Relaxed surfaces of Ca10Si3S3O24F2 (P-6)

Miller indices refer to the conventional cell with roughly a = 9.5 Å, c = 7.0 Å. A slab's termination, or an adsorbate's site, needn't be the most stable one. Unless it was free, the lattice is the bulk crystal's, which may come from another functional.

A (0001) slab (20 Ca, 4 F, 48 O, 6 S and 6 Si atoms), relaxed in r2SCAN with the first 34 atoms held:
84
Lattice="9.408 0 0 -4.704 8.1476 0 0 0 28.1492" pbc="T T F"
O 7.746 0.262 12.152
Ca 3.571 0.698 12.152
O 1.058 1.308 12.152
F 4.704 2.716 12.152
Ca 7.018 2.743 12.152
Si 1.167 2.934 12.152
O -0.278 3.691 12.152
Ca 3.523 4.706 12.152
Si -2.747 5.67 12.152
O 1.646 6.062 12.152
O -1.369 6.542 12.152
O 5.308 6.577 12.152
Si 1.58 7.691 12.152
O 1.975 3.443 13.482
O -2.71 4.716 13.482
O 0.735 8.136 13.482
Ca 0 0 13.704
Ca 0 5.432 13.723
O 2.663 0.525 14.426
O 7.622 2.044 14.426
O 3.827 5.579 14.426
Ca 5.753 0.689 15.611
O 0.274 1.681 15.611
S -1.005 2.447 15.611
F 4.704 2.716 15.611
Ca 2.424 2.821 15.611
O -0.721 3.894 15.611
Ca 5.935 4.638 15.611
O 1.692 5.576 15.611
S 3.088 6.054 15.611
O -0.971 6.825 15.611
O -3.385 7.07 15.611
O 3.111 7.545 15.611
S -2.083 7.795 15.611
O 2.898 0.709 7.575
O 7.345 2.155 7.575
O 3.869 5.283 7.575
O 0.218 1.937 8.511
O -3.135 6.99 8.511
O 2.917 7.367 8.511
S -1.137 2.508 8.659
S 3.101 5.909 8.659
S -1.963 7.879 8.659
Ca 5.787 0.703 8.8
Ca 2.419 2.784 8.8
O -1.066 3.982 8.772
Ca 5.906 4.66 8.8
O 1.788 5.233 8.772
O -0.722 7.08 8.772
F 4.704 2.716 8.899
O 2.505 0.532 9.916
O 7.695 1.903 9.916
O 3.912 5.713 9.916
Ca 0 0 10.446
Ca 0 5.432 10.452
O 5.427 0.047 10.873
O 2.031 3.424 10.873
O 6.654 4.677 10.873
O 2.644 0.517 16.811
O 7.639 2.031 16.811
O 3.829 5.599 16.811
Ca 0 5.432 17.358
Ca 0 0 17.52
O 5.529 0.253 17.836
O 2.159 3.233 17.836
O 6.425 4.661 17.836
O -0.278 3.61 18.817
O 1.717 6.102 18.817
O -1.439 6.583 18.817
Ca 3.621 0.737 19.003
Ca 6.959 2.767 19.003
Ca 3.532 4.643 19.003
Si 1.186 2.954 19.12
Si -2.739 5.644 19.12
Si 1.553 7.697 19.12
O 7.716 0.324 19.323
O 1.127 1.303 19.323
O 5.269 6.52 19.323
F 4.704 2.716 19.412
O 1.767 3.74 20.415
O -2.348 4.747 20.415
Ca 0 5.432 20.421
O 0.581 7.808 20.415
Ca 0 0 20.62

A (10-12) slab (40 Ca, 8 F, 96 O, 12 S and 12 Si atoms), relaxed in r2SCAN with the first 84 atoms held:
168
Lattice="9.408 0 0 0 17.7023 0 0 0 29.8579" pbc="T T F"
O 8.531 1.226 11.826
O 3.042 13.146 11.81
O 6.679 16.594 11.791
O 6.698 9.226 12.03
O 7.815 3.499 12.148
S 2.621 3.729 12.051
Si 1.58 12.485 12.091
O 7.622 6.398 12.204
O 1.319 3.061 12.334
O 3.733 2.836 12.43
O 1.975 8.055 12.527
O 8.04 11.427 12.54
O 5.308 11.459 12.526
S 7.792 2.126 12.731
O 1.646 10.984 12.728
O 2.663 4.999 12.798
O 6.396 1.687 12.917
Si 6.661 10.624 12.881
O 0.735 13.414 13.141
O 2.918 15.675 13.207
Ca 1.231 0.823 13.284
Ca 3.523 9.737 13.257
Ca 4.704 13.511 13.341
O 3.983 0.138 13.575
Ca 0 4.799 13.668
O 9.13 8.803 13.654
O 7.367 14.276 13.801
O 5.439 4.875 13.877
Si 1.167 8.105 13.95
O 8.531 2.151 14.007
F 4.704 7.905 14.035
Ca 7.018 7.93 14.024
F 0 16.756 14.035
Ca 7.128 16.852 13.994
S 3.699 16.508 14.14
Ca 0 11.018 14.419
O 4.978 15.803 14.439
O 6.698 10.265 14.478
O 1.058 6.609 14.585
Ca 4.704 2.291 14.712
Ca 3.571 6.047 14.823
Ca 1.049 14.89 14.827
O 7.746 5.646 14.994
O 1.975 9.094 14.975
O 3.827 11.428 15.01
O 1.994 1.726 15.213
S 7.325 13.931 15.234
Si 6.284 4.985 15.274
O 3.111 13.701 15.332
O 2.918 16.6 15.388
O 6.023 13.264 15.517
O 8.437 13.038 15.613
O 6.679 0.555 15.71
O 3.336 3.927 15.723
O 0.604 3.959 15.71
O 6.35 3.485 15.911
S 3.088 12.329 15.914
O 7.367 15.202 15.981
Si 1.957 3.124 16.064
O 1.692 11.889 16.101
O 5.439 5.914 16.325
Ca 8.227 2.237 16.441
O 7.622 8.175 16.391
Ca 0 6.011 16.524
Ca 5.935 11.025 16.467
O 4.426 1.303 16.837
O 8.687 10.34 16.758
Ca 4.704 15.001 16.851
O 2.663 6.776 16.984
Si 5.871 0.605 17.133
O 0.735 15.077 17.06
F 0 0.405 17.218
Ca 2.314 0.43 17.208
F 4.704 9.256 17.218
Ca 2.424 9.352 17.177
O 3.827 12.354 17.19
S 8.403 9.008 17.324
Ca 4.704 3.518 17.603
O 0.274 8.303 17.623
O 1.994 2.765 17.661
O 5.762 16.812 17.768
Ca 0 12.494 17.895
Ca 5.753 7.39 18.01
Ca 8.275 16.25 18.007
O 5.307 2.026 7.67
Ca 4.732 17.272 8.522
Ca 3.674 3.065 8.605
O 7.73 2.97 8.734
O 4.259 8.572 8.715
Si 6.299 2.308 8.941
O 3.363 10.852 8.882
O 2.274 16.625 8.94
O 0.625 1.072 9.341
O 6.543 15.762 9.266
S 3.402 9.514 9.472
O 3.337 1.193 9.562
O 6.357 0.847 9.704
O 2.065 8.916 9.69
Si 1.977 0.291 9.75
O 7.28 6.067 9.897
O 5.387 3.276 9.966
Ca 8.2 17.23 9.996
Ca 9.295 2.969 10.107
Ca 5.866 8.101 10.373
O 8.812 7.805 10.548
Ca 4.577 12.184 10.532
O 2.622 4.09 10.601
Si 5.891 15.585 10.74
O 4.391 16.207 10.65
O 4.091 9.669 10.82
O 0.672 12.31 10.761
F 9.353 15.408 10.84
O 0.073 5.527 10.907
S 8.308 6.463 10.874
Ca 2.246 6.739 10.892
Ca 2.248 15.426 10.873
F 4.488 6.476 10.952
O 5.879 14.005 11.248
Ca 4.759 0.723 11.34
Ca 0.135 9.94 11.422
O 1.928 17.67 11.368
Ca 5.772 4.672 11.624
Ca 8.329 13.565 11.648
O 6.656 1.631 18.144
O 8.651 4.193 18.249
O 3.081 15.861 18.157
O 6.695 12.048 18.288
S 2.78 6.479 18.43
Si 1.61 15.219 18.442
O 7.594 9.085 18.566
O 4.014 5.744 18.744
O 1.572 5.689 18.82
O 7.673 6.293 18.918
O 1.795 10.665 18.872
O 8.029 14.206 18.884
O 5.273 14.223 18.994
O 2.726 7.752 19.171
Si 6.657 13.392 19.249
O 1.637 13.767 19.171
S 7.965 4.888 19.373
O 0.798 16.289 19.39
Ca 1.31 3.468 19.573
O 3.062 0.491 19.668
O 6.736 4.186 19.749
Ca 3.378 12.222 19.704
Ca 4.835 16.294 19.745
O 3.689 2.87 19.865
O 9.006 11.579 19.873
Ca 0.336 7.519 19.976
F 4.822 10.506 20.047
O 7.264 17.042 20.099
F 9.272 1.882 20.155
Ca 7.006 1.767 20.3
Si 0.961 10.774 20.309
Ca 6.971 10.797 20.253
O 8.916 4.999 20.506
S 3.544 1.579 20.582
O 6.813 12.935 20.798
Ca 9.242 13.605 20.825
O 0.446 9.345 20.89
Ca 0.768 0.01 20.967
O 4.85 1.157 21.118
O 1.763 11.806 21.253
O 2.481 1.731 21.603
S 7.442 16.74 21.583
O 8.609 15.842 21.773
O 7.843 0.363 22.147
O 6.184 16.207 22.061

A (11-20) slab (30 Ca, 6 F, 72 O, 9 S and 9 Si atoms), relaxed in r2SCAN with the first 67 atoms held:
126
Lattice="6.9165 0 0 0 16.2952 0 0 0 30.9183" pbc="T T F"
Ca 3.458 13.474 11.72
S 3.458 0.353 11.918
O 2.274 15.77 11.96
O 4.642 15.77 11.96
O 2.274 6.104 12.214
O 4.642 6.104 12.214
O 0 7.886 12.338
O 3.458 8.751 12.408
S 3.458 10.241 12.384
O 0 1.605 12.632
Ca 0 11.589 12.82
Ca 0 15.597 12.867
O 3.458 1.323 13.029
S 3.458 5.701 12.995
O 2.274 10.717 13.123
O 4.642 10.717 13.123
O 3.458 4.254 13.279
O 0 4.456 13.723
Ca 1.57 2.716 14
Ca 5.346 2.716 14
Ca 1.552 8.148 14
Ca 5.365 8.148 14
F 0 13.579 14
F 3.458 13.579 14
O 3.458 6.467 14.275
O 0 9.718 14.605
O 1.33 0.011 14.735
O 5.587 0.011 14.735
Ca 3.458 15.606 15.049
O 0 6.839 15.058
Si 0 5.214 15.167
Ca 3.458 11.657 15.231
O 3.458 9.225 15.319
Si 0 0.456 15.58
O 0 2.086 15.646
O 3.458 2.571 15.692
O 1.33 4.704 15.975
O 5.587 4.704 15.975
Si 0 10.625 15.958
O 1.33 11.579 15.995
O 5.587 11.579 15.995
Ca 0 13.552 16.314
Ca 3.458 5.327 16.424
S 3.458 8.501 16.622
O 2.274 7.623 16.664
O 4.642 7.623 16.664
O 2.274 14.251 16.918
O 4.642 14.251 16.918
O 0 16.033 17.042
O 3.458 0.603 17.112
S 3.458 2.094 17.088
O 0 9.753 17.336
Ca 0 3.442 17.524
Ca 0 7.449 17.571
O 3.458 9.47 17.733
S 3.458 13.848 17.699
O 2.274 2.569 17.827
O 4.642 2.569 17.827
O 3.458 12.401 17.983
O 0 12.604 18.427
Ca 1.552 0 18.704
Ca 5.365 0 18.704
F 0 5.432 18.704
F 3.458 5.432 18.704
Ca 1.57 10.863 18.704
Ca 5.346 10.863 18.704
O 3.458 14.614 18.979
O 2.235 14.478 7.698
O 4.681 14.478 7.698
S 3.458 13.973 8.323
O 3.458 12.5 8.521
O 0 12.274 8.955
F 3.458 5.415 9.526
Ca 1.621 16.099 9.502
Ca 5.296 16.099 9.502
Ca 1.622 10.914 9.614
Ca 5.294 10.914 9.614
O 3.458 14.623 9.718
O 0 1.306 9.944
O 1.404 8.41 10.018
O 5.512 8.41 10.018
O 0 14.817 10.113
Si 0 13.203 10.293
Ca 3.458 7.429 10.364
O 3.458 1.069 10.584
Ca 3.458 3.634 10.728
Si 0 8.632 10.858
O 0 10.27 11.025
O 3.458 10.74 10.983
O 1.346 12.788 11.134
O 5.571 12.788 11.134
Si 0 2.393 11.19
O 1.305 3.379 11.168
O 5.611 3.379 11.168
Ca 0 5.353 11.767
O 0 1.685 19.156
O 1.334 8.183 19.303
O 5.582 8.183 19.303
O 0 14.995 19.708
Si 0 13.371 19.85
Ca 3.458 7.756 19.856
O 3.458 0.891 20.016
Ca 3.458 3.317 20.108
Si 0 8.51 20.25
O 0 10.152 20.342
O 3.458 10.623 20.326
Si 0 2.486 20.633
O 1.298 3.526 20.639
O 5.619 3.526 20.639
O 1.344 12.848 20.592
O 5.572 12.848 20.592
Ca 0 5.385 20.911
Ca 3.458 13.336 21.178
S 3.458 0.25 21.413
O 2.286 15.621 21.449
O 4.63 15.621 21.449
O 0 7.519 21.501
O 0 1.399 21.786
S 3.458 10.264 21.822
O 3.458 8.799 21.898
Ca 0 11.582 22.147
Ca 0 15.583 22.096
O 3.458 1.287 22.396
O 2.269 10.871 22.434
O 4.647 10.871 22.434
F 0 13.616 23.12
